Relaxed structures from a DFT study of these cases:
- C on O's site with added F near the interface of amorphous SiO2 on amorphous InGaZnO4 (model 2)
- C on O's site near the interface of amorphous SiO2 on amorphous InGaZnO4 (model 2)

They can include metastable forms and reference structures, such as a clean host or a free molecule. Learned potentials proposed many of the starting structures, and made any amorphous part.

A periodic cell (CGa20In20O149Si35Zn20, charge +4), relaxed in r2SCAN:
245
Lattice="11 0 0 0 11 0 0 0 26.7144" pbc="T T T"
In 8.427 5.65 0.011
O 7.024 1.312 0.083
O 3.572 8.999 0.156
O 7.367 3.788 0.535
Zn 10.863 3.464 0.679
O 6.8 6.823 0.696
O 9.641 10.471 0.78
Zn 5.857 0.052 0.88
O 6.766 9.381 0.877
Ga 2.582 10.425 1.073
Zn 2.739 7.475 1.171
O 9.821 7.791 1.25
O 4.038 6.161 1.617
Zn 2.629 2.412 1.741
O 4.189 0.111 1.782
O 1.418 9.161 1.778
Zn 10.588 0.596 2.018
O 1.237 3.932 2.05
O 9.166 5.308 2.036
In 8.53 9.179 2.144
O 9.901 2.436 2.187
Zn 10.835 6.489 2.18
O 1.548 0.845 2.271
In 5.805 6.627 2.498
In 8.071 3.464 2.61
O 1.587 6.766 2.89
In 2.922 5.111 3.05
O 3.716 3.209 3.068
O 6.726 2.1 3.366
O 7.516 7.717 3.392
Ga 1.651 8.524 3.522
Ga 4.579 10.359 3.471
O 9.077 10.77 3.462
O 6.927 5.133 3.628
Ga 8.61 6.093 3.722
O 3.537 8.834 3.695
O 6.392 10.3 3.721
In 0.201 3.264 3.761
Zn 1.989 0.686 4.171
Ga 7.519 0.718 4.285
Zn 4.981 2.444 4.293
O 4.58 6.311 4.301
O 10.144 6.936 4.262
O 9.436 4.125 4.434
O 3.847 0.654 4.594
O 0.956 9.931 4.619
O 1.642 4.59 4.919
Zn 10.231 0.164 4.978
Zn 6.907 8.751 5.01
O 0.626 1.655 5.216
Ga 5.904 5.313 5.291
Ga 3.868 7.702 5.323
O 1.91 7.64 5.519
O 8.759 1.355 5.572
O 4.65 3.957 5.747
In 0.305 6.065 5.731
O 5.058 9.055 5.923
O 6.097 1.36 6.066
O 6.797 6.893 6.067
Ga 2.876 4.128 6.281
O 7.2 4.375 6.349
Ga 1.524 9.303 6.29
In 9.073 3.325 6.399
O 7.765 9.839 6.383
In 4.555 0.076 6.531
O 2.757 2.409 6.914
O 9.701 5.448 6.934
O 4.171 6.702 6.945
O 10.836 10.599 6.968
Zn 7.669 0.651 7.205
Ga 1.007 1.824 7.179
Zn 6.084 3.005 7.231
Ga 7.922 5.964 7.25
O 2.788 10.126 7.225
Zn 5.717 7.859 7.459
O 10.793 3.094 7.6
O 1.938 5.177 7.622
O 0.238 8.568 7.599
C 10.395 9.572 7.555
Ga 8.496 9.149 7.899
O 7.958 2.35 8.109
Ga 3.122 6.402 8.378
O 8.234 7.453 8.424
O 4.606 0.535 8.624
Zn 3.308 2.161 8.798
Zn 0.272 4.564 8.773
O 1.488 1.206 8.901
O 5.226 3.215 8.921
O 7.226 5.272 8.933
O 5.287 8.556 9.141
O 2.287 7.833 9.229
In 3.554 9.725 9.172
O 7.852 10.259 9.203
O 10.584 6.25 9.469
Ga 0.484 7.783 9.528
Ga 8.524 2.611 9.846
Ga 5.687 4.745 9.828
O 4.188 5.907 9.811
Ga 8.714 5.991 9.871
O 9.869 1.386 10.089
In 5.351 1.409 10.42
Ga 0.615 1.856 10.39
Zn 9.382 10.596 10.421
O 9.209 4.229 10.456
In 6.799 8.872 10.565
O 10.887 9.16 10.569
O 3.56 2.469 10.728
O 0.989 3.702 10.673
O 3.226 10.497 11.011
O 7.26 2.026 11.12
O 8.069 7.078 11.209
Ga 3.932 6.902 11.408
O 5.808 10.618 11.45
Ga 2.667 3.766 11.604
O 5.97 4.769 11.643
In 1.415 10.03 11.807
Zn 10.492 4.572 11.934
O 8.414 9.687 11.869
O 0.789 1.034 12.034
O 5.452 7.831 12.023
O 3.043 5.507 12.248
O 2.776 8.146 12.202
O 10.899 6.408 12.319
In 9.617 8.039 12.461
Zn 6.921 3.349 12.612
In 7.305 0.289 12.774
In 4.281 9.697 12.803
In 6.826 6.292 12.859
Zn 1.472 6.987 13.188
O 2.526 3.284 13.361
O 0.363 8.927 13.425
O 8.064 4.63 13.541
O 6.044 1.952 13.581
O 10.373 3.515 13.64
O 8.957 0.733 13.847
O 2.413 10.434 13.795
In 0.878 2.03 13.872
O 8.296 7.354 13.966
O 5.619 10.553 14.198
In 3.403 4.925 14.305
O 5.251 6.093 14.361
Si 9.169 4.068 14.627
Si 1.148 9.81 14.585
Si 5.524 1.062 14.856
O 0.133 0.025 14.985
O 2.128 6.461 15.037
Si 9.477 10.956 15.141
O 8.917 9.451 15.213
O 4.029 1.454 15.295
Si 8.175 8.042 15.438
O 8.376 2.959 15.477
O 4.019 8.139 15.543
O 1.553 2.471 15.712
O 9.777 5.098 15.731
Si 5.282 7.12 15.659
O 6.58 8.05 15.723
O 1.482 8.899 15.849
O 6.543 1.207 16.105
Si 2.532 7.691 16.071
Si 3.052 2.367 16.195
O 3.814 3.917 16.182
O 9.114 0.675 16.524
Si 7.98 1.822 16.554
O 8.872 7.299 16.663
O 5.074 6.13 16.917
Si 9.358 5.829 17.136
Si 4.627 4.673 17.454
O 2.597 7.415 17.637
O 3.072 1.907 17.713
O 5.891 3.8 17.856
O 8.158 5.047 17.875
O 8.002 2.397 18.048
O 10.537 6.049 18.207
O 0.688 0.733 18.435
Si 7.373 3.798 18.53
O 3.622 4.78 18.68
Si 1.945 1.719 18.85
Si 2.564 7.855 19.211
O 1.336 3.14 19.31
O 9.809 9.727 19.269
O 2.972 9.396 19.464
Si 10.811 10.985 19.591
O 1.097 7.489 19.746
Si 10.837 6.488 19.751
O 2.831 1.022 20.013
O 7.357 3.839 20.132
O 3.608 6.98 20.057
Si 3.777 5.392 20.188
O 9.908 1.078 20.404
O 9.657 7.365 20.449
Si 2.518 10.529 20.543
O 0.119 5.118 20.586
Si 9.247 8.924 20.607
O 0.92 10.413 20.639
Si 1.236 3.945 20.708
O 5.244 5.198 20.759
O 7.654 8.984 20.963
O 2.651 4.655 21.073
Si 6.487 4.405 21.373
Si 9.36 0.515 21.826
O 0.954 2.816 21.841
O 7.737 0.482 21.926
O 9.773 9.9 21.86
O 3.14 10.421 22.008
O 7.366 5.417 22.244
Si 7.195 9.952 22.206
O 5.88 3.193 22.256
O 5.607 9.812 22.313
O 10.014 1.414 23.01
Si 4.371 10.558 23.014
Si 0.439 2.171 23.205
O 4.866 1.044 23.405
O 8.872 7.327 23.36
O 9.623 4.885 23.46
Si 8.281 5.814 23.499
Si 5.322 2.567 23.605
O 7.79 9.65 23.707
O 1.366 1.124 24.07
O 3.977 3.304 24.212
O 0.463 3.35 24.314
O 0.961 5.897 24.3
Si 8.88 8.622 24.32
O 3.889 9.871 24.4
Si 10.798 4.788 24.527
O 6.485 2.758 24.75
O 3.218 7.285 24.83
O 10.307 9.2 24.763
O 7.541 5.591 24.899
Si 2.08 6.279 25.393
O 5.595 8.22 25.428
Si 4.024 8.595 25.352
Si 1.212 1.229 25.678
Si 3.504 3.454 25.735
O 8.217 8.148 25.768
O 2.781 4.882 25.96
O 10.294 4.812 26.104
O 10.773 1.745 26.303
O 2.408 2.288 26.308
O 1.514 10.773 26.326
Si 6.414 2.813 26.363
Zn 8.951 0.922 26.469
Si 6.779 8.164 26.485
O 1.32 7.063 26.608
In 0.023 8.924 26.648
O 4.808 3.092 26.702

A periodic cell (CGa20In20O149Si35Zn20, charge +4), relaxed in r2SCAN:
245
Lattice="11 0 0 0 11 0 0 0 26.7144" pbc="T T T"
O 4.723 3.077 0.014
In 10.867 9.064 0.045
O 6.913 1.287 0.115
O 1.195 6.913 0.096
O 3.576 9.117 0.153
O 7.295 3.747 0.573
Zn 10.82 3.441 0.683
O 6.656 6.773 0.665
Zn 5.711 0.006 0.833
O 6.679 9.38 0.786
O 9.511 10.59 0.8
Zn 2.736 7.638 1.147
Ga 2.496 10.478 1.143
O 9.786 7.99 1.476
Zn 2.639 2.389 1.745
O 3.83 6.223 1.65
Zn 10.907 6.416 1.66
O 4.103 0.169 1.817
O 1.449 9.085 1.809
O 9.132 5.428 1.949
O 1.22 3.9 2.012
Zn 10.451 0.619 2.153
O 9.848 2.491 2.178
In 8.354 9.381 2.178
O 1.459 0.852 2.317
In 5.642 6.649 2.474
In 8.119 3.589 2.718
O 3.693 3.272 3.026
In 2.787 5.137 3.093
O 1.179 6.633 3.15
O 7.261 7.88 3.256
Ga 8.512 6.464 3.435
O 6.765 2.255 3.499
Ga 4.585 10.339 3.491
O 9.071 10.869 3.501
O 6.966 5.26 3.559
Ga 1.582 8.429 3.586
O 3.532 8.796 3.616
O 6.417 10.414 3.632
In 0.321 3.088 3.75
Zn 1.993 0.566 4.21
Zn 4.95 2.513 4.237
O 4.554 6.277 4.297
Ga 7.44 0.82 4.451
O 9.738 4.181 4.467
O 3.865 0.671 4.575
O 9.669 7.242 4.556
O 0.932 9.879 4.647
O 1.685 4.523 4.95
Zn 6.92 8.789 5.012
Zn 10.187 0.091 5.077
O 0.66 1.568 5.234
In 0.048 5.922 5.224
Ga 5.961 5.328 5.255
Ga 3.886 7.707 5.314
O 1.959 7.625 5.474
O 8.802 1.383 5.638
O 4.72 3.947 5.737
O 5.072 9.104 5.84
O 6.805 6.901 6.049
O 6.191 1.288 6.085
Ga 2.939 4.084 6.308
O 7.294 4.38 6.256
Ga 1.56 9.232 6.309
O 7.882 9.863 6.295
In 9.158 3.316 6.404
In 4.534 0.139 6.537
O 2.843 2.316 6.864
O 9.807 5.418 6.94
O 4.192 6.751 6.943
O 10.89 10.625 7.016
Ga 1.08 1.769 7.196
Zn 6.178 3.03 7.2
Ga 8.007 5.978 7.182
O 2.814 10.114 7.215
Zn 7.716 0.634 7.341
Zn 5.75 7.869 7.431
O 10.87 3.051 7.581
O 0.299 8.588 7.641
C 10.456 9.584 7.588
O 2.165 4.993 7.773
Ga 8.552 9.134 7.826
O 7.996 2.403 8.127
Zn 0.258 4.748 8.402
Ga 3.197 6.377 8.4
O 8.272 7.457 8.371
O 4.636 0.551 8.618
Zn 3.354 2.222 8.799
O 1.563 1.223 8.932
O 5.268 3.24 8.871
O 7.29 5.268 8.868
O 5.351 8.618 9.088
O 7.899 10.308 9.096
O 2.334 7.806 9.238
In 3.585 9.732 9.164
O 10.615 6.236 9.462
Ga 0.533 7.761 9.55
Ga 5.758 4.753 9.8
O 4.314 5.968 9.812
Ga 8.568 2.644 9.865
Ga 8.743 5.977 9.86
O 9.912 1.406 10.056
In 5.396 1.418 10.406
Ga 0.649 1.893 10.393
Zn 9.428 10.613 10.363
O 9.175 4.252 10.536
In 6.839 8.89 10.529
O 10.922 9.157 10.561
O 3.641 2.502 10.727
O 1.029 3.679 10.796
O 3.26 10.496 11.005
O 7.3 2.017 11.121
O 8.101 7.103 11.17
Ga 3.984 6.901 11.418
O 5.846 10.621 11.424
Ga 2.711 3.75 11.631
O 6.042 4.772 11.615
O 8.45 9.711 11.802
In 1.447 10.04 11.801
Zn 10.57 4.589 11.903
O 0.801 1.024 12.03
O 5.503 7.848 12.011
O 3.093 5.502 12.244
O 2.823 8.144 12.203
O 10.939 6.439 12.287
In 9.652 8.064 12.426
Zn 6.962 3.355 12.609
In 7.338 0.298 12.751
In 6.872 6.301 12.836
In 4.318 9.699 12.786
Zn 1.505 6.998 13.177
O 2.606 3.266 13.392
O 0.396 8.935 13.415
O 6.072 1.957 13.575
O 10.398 3.535 13.636
O 8.07 4.64 13.572
O 8.982 0.708 13.843
In 0.901 2.049 13.845
O 2.451 10.433 13.787
O 8.335 7.375 13.94
O 5.652 10.553 14.177
In 3.447 4.935 14.297
O 5.284 6.104 14.343
Si 9.194 4.066 14.626
Si 1.183 9.816 14.576
Si 5.552 1.058 14.843
O 0.167 0.024 14.982
O 2.158 6.464 15.024
Si 9.514 10.944 15.138
O 8.967 9.436 15.228
O 4.059 1.437 15.304
Si 8.207 8.034 15.425
O 8.41 2.94 15.466
O 4.05 8.137 15.557
O 1.561 2.448 15.699
Si 5.313 7.118 15.65
O 6.611 8.047 15.708
O 9.797 5.077 15.753
O 1.514 8.903 15.841
O 6.573 1.19 16.091
Si 2.556 7.689 16.061
Si 3.063 2.357 16.175
O 3.826 3.906 16.169
O 9.146 0.661 16.522
Si 8.009 1.805 16.538
O 8.876 7.275 16.657
O 5.101 6.114 16.901
Si 9.357 5.811 17.146
Si 4.636 4.662 17.436
O 2.596 7.399 17.628
O 3.057 1.912 17.701
O 5.89 3.778 17.848
O 8.158 5.03 17.893
O 8.016 2.378 18.034
O 10.526 6.04 18.228
O 0.657 0.736 18.433
Si 7.371 3.767 18.519
O 3.619 4.777 18.654
Si 1.923 1.721 18.828
Si 2.561 7.843 19.197
O 1.312 3.136 19.304
O 9.785 9.723 19.289
O 2.96 9.388 19.443
Si 10.789 10.985 19.591
O 1.099 7.476 19.748
Si 10.835 6.48 19.765
O 2.809 1.021 19.99
O 3.608 6.972 20.047
O 7.33 3.768 20.124
Si 3.768 5.381 20.161
O 9.886 1.069 20.42
O 9.667 7.362 20.479
Si 2.502 10.526 20.512
O 0.113 5.112 20.609
Si 9.246 8.917 20.631
O 0.906 10.407 20.629
Si 1.228 3.935 20.705
O 5.231 5.168 20.734
O 7.654 8.963 21.001
O 2.647 4.644 21.055
Si 6.47 4.375 21.347
Si 9.349 0.508 21.845
O 0.959 2.805 21.845
O 9.771 9.895 21.888
O 7.728 0.458 21.98
O 3.141 10.421 21.972
O 7.374 5.418 22.158
Si 7.192 9.924 22.243
O 5.867 3.206 22.292
O 5.602 9.791 22.343
O 9.995 1.43 23.017
Si 4.351 10.55 22.995
Si 0.426 2.175 23.208
O 4.842 1.033 23.407
O 8.868 7.279 23.376
O 9.561 4.827 23.47
Si 8.234 5.78 23.453
Si 5.285 2.559 23.62
O 7.773 9.595 23.749
O 1.322 1.109 24.089
O 3.924 3.277 24.223
O 0.467 3.37 24.309
O 0.851 5.931 24.398
Si 8.852 8.556 24.357
O 3.82 9.849 24.36
Si 10.729 4.769 24.544
O 6.421 2.744 24.792
O 7.412 5.544 24.806
O 10.271 9.13 24.827
O 3.052 7.317 25.001
O 5.516 8.174 25.39
Si 3.96 8.618 25.358
Si 1.967 6.236 25.515
Si 1.132 1.216 25.691
Si 3.433 3.415 25.74
O 8.168 8.033 25.789
O 2.703 4.835 25.978
O 10.185 4.782 26.114
O 10.694 1.774 26.265
O 2.353 2.239 26.317
Si 6.325 2.784 26.405
O 1.393 10.767 26.391
Zn 8.854 1.045 26.498
Si 6.7 8.12 26.458
In 8.239 5.548 26.645

A periodic cell (CGa20In20O149Si35Zn20, charge +4), relaxed in r2SCAN:
245
Lattice="11 0 0 0 11 0 0 0 26.7144" pbc="T T T"
O 4.742 3.079 0
In 10.969 9.095 0.013
O 1.291 6.949 0.058
Zn 8.99 1.132 0.161
O 6.988 1.371 0.214
O 3.574 9.096 0.151
Zn 10.763 3.443 0.481
O 7.231 3.863 0.56
O 6.694 6.818 0.67
Zn 5.867 0.05 0.94
O 6.783 9.389 0.882
O 9.729 10.565 0.965
Ga 2.562 10.53 1.096
Zn 2.761 7.644 1.187
O 9.892 7.874 1.346
Zn 2.442 2.54 1.626
Zn 0 6.318 1.638
O 3.927 6.267 1.71
O 4.234 0.011 1.849
O 9.655 2.447 1.839
O 1.493 9.149 1.818
O 1.071 4.119 1.881
O 9.162 5.347 1.985
O 1.642 0.861 2.151
In 8.507 9.195 2.181
Zn 10.563 0.676 2.38
In 5.762 6.613 2.518
In 7.949 3.451 2.588
O 3.421 3.252 3.099
In 2.791 5.235 3.121
O 1.283 6.726 3.119
O 7.463 7.665 3.34
O 6.682 2.031 3.445
O 8.833 10.831 3.44
In 0.049 3.388 3.539
Ga 4.517 10.192 3.506
O 6.868 5.103 3.583
Ga 8.639 6.119 3.645
Ga 1.487 8.513 3.577
O 3.377 8.745 3.854
O 6.3 10.148 3.868
Zn 4.868 2.347 3.954
Zn 1.96 0.864 4.212
O 0.141 1.477 4.263
O 9.307 4.083 4.352
O 4.498 6.219 4.38
O 3.87 0.587 4.527
Ga 7.356 0.628 4.471
O 9.815 6.97 4.72
O 0.777 9.892 4.754
O 1.57 4.52 4.984
Zn 9.983 10.843 5.005
Zn 6.932 8.612 5.066
Ga 5.871 5.178 5.254
Ga 3.759 7.615 5.441
O 4.725 3.63 5.584
O 8.74 1.205 5.735
O 1.774 7.605 5.742
In 0.249 6.033 5.792
Ga 2.914 3.585 5.931
O 8.425 9.565 5.947
O 4.986 8.95 6.043
O 2.385 1.786 6.149
O 6.72 6.809 6.133
O 6.211 1.03 6.223
In 9.076 3.198 6.301
O 7.17 4.301 6.328
Ga 1.366 9.278 6.389
In 4.412 0.019 6.524
O 4.015 6.527 7.009
O 9.698 5.191 7.064
Zn 6.125 2.848 7.174
Ga 7.931 5.864 7.211
Zn 7.772 0.604 7.41
O 2.655 10.051 7.362
Ga 1.227 1.914 7.513
O 10.822 2.951 7.491
Zn 5.556 7.637 7.531
Ga 8.81 9.029 7.587
O 10.849 9.63 7.647
O 2.748 3.903 7.762
O 8.022 2.447 8.12
O 1.163 6.029 8.221
O 8.734 7.366 8.204
Ga 3.042 5.686 8.283
O 4.531 0.654 8.611
Zn 10.889 4.54 8.65
C 0.343 9.287 8.843
O 8.165 10.261 8.795
Zn 3.495 2.481 8.912
O 5.454 3.195 8.951
O 7.178 5.556 8.955
O 5.482 8.713 9.038
O 1.739 1.409 9.148
In 3.678 9.766 9.247
Ga 0.904 7.458 9.384
Ga 8.565 2.86 9.816
O 4.105 5.711 9.802
Ga 8.768 6.308 9.832
O 2.663 7.885 9.79
O 0.203 10.076 9.805
Ga 5.729 4.789 9.853
O 9.954 1.692 10.1
O 9.467 4.522 10.136
Zn 9.318 10.935 10.255
O 10.436 7.135 10.399
In 5.437 1.494 10.451
Ga 0.693 2.041 10.539
In 6.838 8.941 10.552
O 3.741 2.643 10.849
O 1.06 3.852 10.82
O 7.389 2.186 11.107
O 3.424 10.539 11.128
Ga 3.686 7.098 11.225
O 7.901 7.181 11.196
O 6.001 10.71 11.358
O 8.602 9.776 11.605
Ga 2.775 3.922 11.658
O 6.015 4.789 11.663
In 1.556 10.154 11.821
O 5.298 7.922 11.903
Zn 10.62 4.715 11.975
O 0.844 1.107 12.09
O 3.018 5.676 12.27
In 9.636 7.981 12.375
O 2.674 8.255 12.451
In 7.412 0.321 12.733
Zn 6.984 3.425 12.678
In 6.713 6.394 12.824
O 10.77 6.333 12.948
In 4.28 9.642 12.954
O 0.228 9.216 13.223
Zn 1.485 6.965 13.297
O 2.591 3.388 13.402
O 6.098 1.964 13.52
O 8.113 4.777 13.518
O 10.352 3.502 13.603
O 8.997 0.755 13.842
In 0.931 2.116 13.914
O 8.119 7.621 13.851
O 2.397 10.542 13.858
O 5.679 10.588 14.162
In 3.474 5.003 14.328
O 5.269 6.206 14.393
Si 1.076 9.877 14.508
Si 9.195 4.141 14.594
Si 5.564 1.106 14.812
O 0.14 0.089 15.058
O 2.178 6.418 15.14
Si 9.493 0.024 15.176
O 4.072 1.505 15.257
O 8.908 9.538 15.301
O 8.314 3.053 15.406
Si 8.122 8.143 15.397
O 3.977 8.244 15.514
O 1.603 2.533 15.743
Si 5.254 7.238 15.691
O 1.347 8.809 15.662
O 9.851 5.072 15.755
O 6.546 8.168 15.791
O 6.562 1.26 16.072
Si 2.497 7.74 16.053
Si 3.112 2.41 16.193
O 3.879 3.952 16.184
O 9.137 0.812 16.518
Si 7.977 1.928 16.518
O 8.853 7.283 16.515
O 5.001 6.239 16.929
Si 9.398 5.883 17.099
Si 4.626 4.756 17.457
O 2.559 7.588 17.63
O 3.119 1.926 17.706
O 5.923 3.942 17.857
O 8.223 5.131 17.907
O 7.997 2.495 18.013
O 10.568 6.209 18.155
O 0.701 0.79 18.432
Si 7.4 3.894 18.53
O 3.603 4.829 18.668
Si 1.966 1.775 18.83
Si 2.574 7.941 19.22
O 1.356 3.203 19.265
O 9.825 9.783 19.268
O 2.977 9.477 19.485
Si 10.811 0.055 19.588
Si 10.844 6.565 19.725
O 1.13 7.533 19.788
O 2.836 1.103 20.019
O 3.652 7.047 20.006
O 7.36 3.89 20.13
Si 3.759 5.454 20.171
O 9.88 1.135 20.387
O 9.671 7.431 20.444
O 0.077 5.158 20.513
Si 9.258 8.987 20.61
Si 2.515 10.614 20.552
Si 1.213 4.009 20.662
O 0.918 10.503 20.65
O 5.206 5.196 20.764
O 2.601 4.762 21.047
O 7.666 9.031 20.973
Si 6.483 4.453 21.366
Si 9.35 0.579 21.821
O 0.94 2.883 21.797
O 7.729 0.519 21.95
O 9.778 9.966 21.862
O 3.148 10.488 22.007
O 7.351 5.516 22.186
Si 7.205 9.982 22.228
O 5.941 3.241 22.289
O 5.615 9.829 22.324
O 10.006 1.5 22.981
Si 4.381 10.59 23.007
Si 0.433 2.245 23.171
O 4.888 1.071 23.397
O 9.616 4.942 23.387
O 8.875 7.367 23.37
Si 8.264 5.862 23.454
Si 5.347 2.588 23.609
O 7.791 9.668 23.73
O 1.371 1.182 24.007
O 3.991 3.33 24.19
O 0.472 3.442 24.267
O 0.935 5.988 24.348
Si 8.873 8.642 24.356
O 3.862 9.896 24.376
Si 10.773 4.865 24.474
O 6.469 2.742 24.796
O 7.497 5.584 24.829
O 10.299 9.2 24.816
O 3.153 7.333 24.943
O 5.575 8.272 25.421
Si 4.004 8.652 25.361
Si 2.05 6.278 25.473
Si 1.193 1.209 25.615
Si 3.48 3.446 25.7
O 8.198 8.114 25.79
O 2.77 4.873 25.956
O 10.221 4.898 26.042
O 10.769 1.759 26.182
O 2.379 2.288 26.247
O 1.509 10.759 26.275
Si 6.351 2.813 26.4
Si 6.748 8.18 26.49
In 8.311 5.642 26.683

A periodic cell (CGa20In20O149Si35Zn20, charge +4), relaxed in r2SCAN:
245
Lattice="11 0 0 0 11 0 0 0 26.7144" pbc="T T T"
In 8.45 5.664 0.012
O 7.041 1.313 0.075
O 3.58 8.984 0.154
O 7.381 3.795 0.525
Zn 10.882 3.458 0.676
O 6.814 6.829 0.696
O 9.656 10.457 0.764
Zn 5.87 0.059 0.877
O 6.778 9.386 0.866
Ga 2.593 10.414 1.068
Zn 2.751 7.459 1.168
O 9.83 7.766 1.22
O 4.053 6.146 1.614
O 4.199 0.105 1.773
Zn 2.66 2.402 1.751
O 1.417 9.156 1.771
Zn 10.612 0.595 1.985
O 1.257 3.919 2.049
O 9.177 5.304 2.036
In 8.547 9.157 2.12
O 9.912 2.429 2.186
Zn 10.848 6.484 2.179
O 1.566 0.837 2.259
In 5.817 6.625 2.496
In 8.079 3.469 2.595
O 1.603 6.761 2.881
O 3.739 3.202 3.084
In 2.939 5.102 3.053
O 6.733 2.093 3.327
O 7.531 7.718 3.391
O 9.098 10.751 3.437
Ga 1.655 8.521 3.516
Ga 4.584 10.358 3.467
O 6.934 5.133 3.629
Ga 8.622 6.086 3.725
O 3.54 8.832 3.684
O 6.399 10.298 3.711
In 0.208 3.266 3.757
Zn 1.989 0.681 4.163
Ga 7.557 0.709 4.201
Zn 5.003 2.432 4.32
O 4.588 6.321 4.298
O 10.16 6.933 4.251
O 9.441 4.129 4.427
O 3.843 0.644 4.587
O 0.955 9.929 4.612
O 1.645 4.589 4.915
Zn 10.238 0.167 4.965
Zn 6.912 8.758 5.008
O 0.628 1.655 5.209
Ga 5.907 5.325 5.291
Ga 3.87 7.71 5.319
O 8.747 1.362 5.524
O 1.91 7.643 5.513
In 0.313 6.066 5.733
O 4.65 3.978 5.757
O 5.056 9.067 5.915
O 6.053 1.408 6.061
O 6.799 6.907 6.066
Ga 2.875 4.131 6.282
O 7.202 4.387 6.35
Ga 1.518 9.304 6.287
In 9.069 3.331 6.388
O 7.743 9.849 6.4
In 4.545 0.085 6.531
O 2.756 2.41 6.914
O 9.702 5.453 6.925
O 4.169 6.716 6.944
O 10.826 10.612 6.956
Zn 7.647 0.675 7.137
Ga 1.006 1.824 7.176
Zn 6.073 3.03 7.238
Ga 7.926 5.978 7.248
O 2.781 10.129 7.222
Zn 5.715 7.874 7.457
O 10.79 3.096 7.587
O 1.934 5.184 7.616
O 0.225 8.584 7.594
C 10.384 9.59 7.552
Ga 8.486 9.168 7.918
O 7.959 2.342 8.089
Ga 3.12 6.408 8.375
O 8.254 7.458 8.421
O 4.601 0.533 8.626
Zn 3.305 2.159 8.799
Zn 0.267 4.559 8.773
O 1.485 1.206 8.897
O 5.227 3.216 8.932
O 7.219 5.284 8.929
O 5.282 8.551 9.145
O 2.278 7.838 9.219
In 3.55 9.723 9.17
O 7.843 10.242 9.242
O 10.585 6.247 9.469
Ga 0.475 7.786 9.518
Ga 8.521 2.599 9.831
Ga 5.686 4.751 9.83
O 4.181 5.907 9.81
Ga 8.713 5.99 9.868
O 9.867 1.376 10.083
In 5.35 1.403 10.422
Ga 0.612 1.848 10.389
O 9.208 4.221 10.438
Zn 9.376 10.591 10.444
In 6.793 8.863 10.577
O 10.881 9.153 10.573
O 3.555 2.46 10.73
O 0.987 3.695 10.672
O 3.222 10.49 11.012
O 7.26 2.022 11.112
O 8.067 7.07 11.212
Ga 3.928 6.897 11.411
O 5.802 10.614 11.459
Ga 2.664 3.759 11.604
O 5.966 4.766 11.645
In 1.411 10.02 11.808
Zn 10.485 4.562 11.927
O 8.412 9.677 11.891
O 0.784 1.025 12.033
O 5.449 7.825 12.029
O 3.041 5.5 12.249
O 2.772 8.139 12.204
O 10.893 6.395 12.325
In 9.615 8.027 12.466
Zn 6.923 3.342 12.605
In 7.302 0.28 12.782
In 4.277 9.695 12.807
In 6.824 6.284 12.863
Zn 1.468 6.977 13.188
O 2.524 3.278 13.362
O 0.362 8.917 13.428
O 8.065 4.621 13.536
O 6.045 1.948 13.58
O 10.372 3.508 13.637
O 8.955 0.734 13.85
O 2.409 10.428 13.797
In 0.876 2.022 13.872
O 8.293 7.344 13.972
O 5.616 10.55 14.203
In 3.4 4.919 14.305
O 5.249 6.085 14.365
Si 9.17 4.062 14.624
Si 1.145 9.802 14.587
Si 5.523 1.061 14.857
O 0.131 0.018 14.986
O 2.126 6.455 15.039
Si 9.474 10.952 15.141
O 8.911 9.448 15.211
O 4.028 1.454 15.293
Si 8.172 8.038 15.441
O 8.379 2.956 15.479
O 4.017 8.134 15.543
O 1.551 2.465 15.712
O 9.777 5.097 15.726
Si 5.279 7.116 15.662
O 6.577 8.045 15.727
O 1.48 8.893 15.852
O 6.542 1.207 16.105
Si 2.53 7.684 16.072
Si 3.05 2.364 16.195
O 3.81 3.914 16.184
O 9.113 0.67 16.526
Si 7.981 1.819 16.555
O 8.875 7.298 16.665
O 5.071 6.127 16.921
Si 9.36 5.826 17.133
Si 4.626 4.669 17.456
O 2.597 7.409 17.638
O 3.074 1.902 17.712
O 5.893 3.797 17.852
O 8.16 5.044 17.87
O 8.003 2.394 18.049
O 10.541 6.043 18.203
O 0.691 0.727 18.434
Si 7.374 3.796 18.527
O 3.626 4.772 18.686
Si 1.948 1.713 18.85
Si 2.565 7.849 19.212
O 1.338 3.134 19.309
O 9.813 9.721 19.266
O 2.975 9.39 19.465
Si 10.815 10.979 19.59
Si 10.838 6.482 19.747
O 1.097 7.484 19.746
O 2.834 1.017 20.012
O 7.358 3.842 20.128
O 3.608 6.975 20.059
Si 3.778 5.386 20.192
O 9.912 1.072 20.404
O 9.655 7.358 20.442
Si 2.521 10.525 20.543
O 0.12 5.112 20.584
Si 9.248 8.917 20.601
O 0.923 10.408 20.64
Si 1.236 3.94 20.708
O 5.244 5.195 20.769
O 7.655 8.98 20.957
O 2.651 4.65 21.076
Si 6.489 4.4 21.373
Si 9.363 0.508 21.823
O 0.953 2.81 21.84
O 7.739 0.477 21.921
O 9.775 9.892 21.856
O 3.144 10.419 22.009
O 5.886 3.181 22.248
O 7.37 5.406 22.25
Si 7.197 9.947 22.2
O 5.609 9.805 22.31
O 10.018 1.402 23.011
Si 4.376 10.552 23.014
Si 0.442 2.162 23.204
O 4.875 1.036 23.409
O 8.876 7.322 23.352
O 9.632 4.881 23.46
Si 8.289 5.809 23.499
Si 5.332 2.559 23.601
O 7.795 9.646 23.701
O 1.375 1.117 24.067
O 3.987 3.298 24.208
O 0.464 3.338 24.316
O 0.974 5.885 24.293
Si 8.888 8.619 24.31
O 3.893 9.864 24.4
Si 10.808 4.78 24.526
O 6.497 2.758 24.742
O 10.317 9.193 24.75
O 3.231 7.274 24.821
O 7.555 5.592 24.903
Si 4.032 8.586 25.348
Si 2.094 6.269 25.386
O 5.603 8.215 25.422
Si 1.228 1.221 25.676
Si 3.517 3.446 25.733
O 8.225 8.149 25.759
O 2.793 4.874 25.957
O 10.309 4.807 26.105
O 10.79 1.734 26.309
O 2.424 2.279 26.304
O 1.53 10.763 26.317
Si 6.43 2.816 26.356
Zn 8.962 0.91 26.455
Si 6.788 8.165 26.477
O 1.334 7.056 26.599
In 0.04 8.912 26.631
O 4.822 3.087 26.698
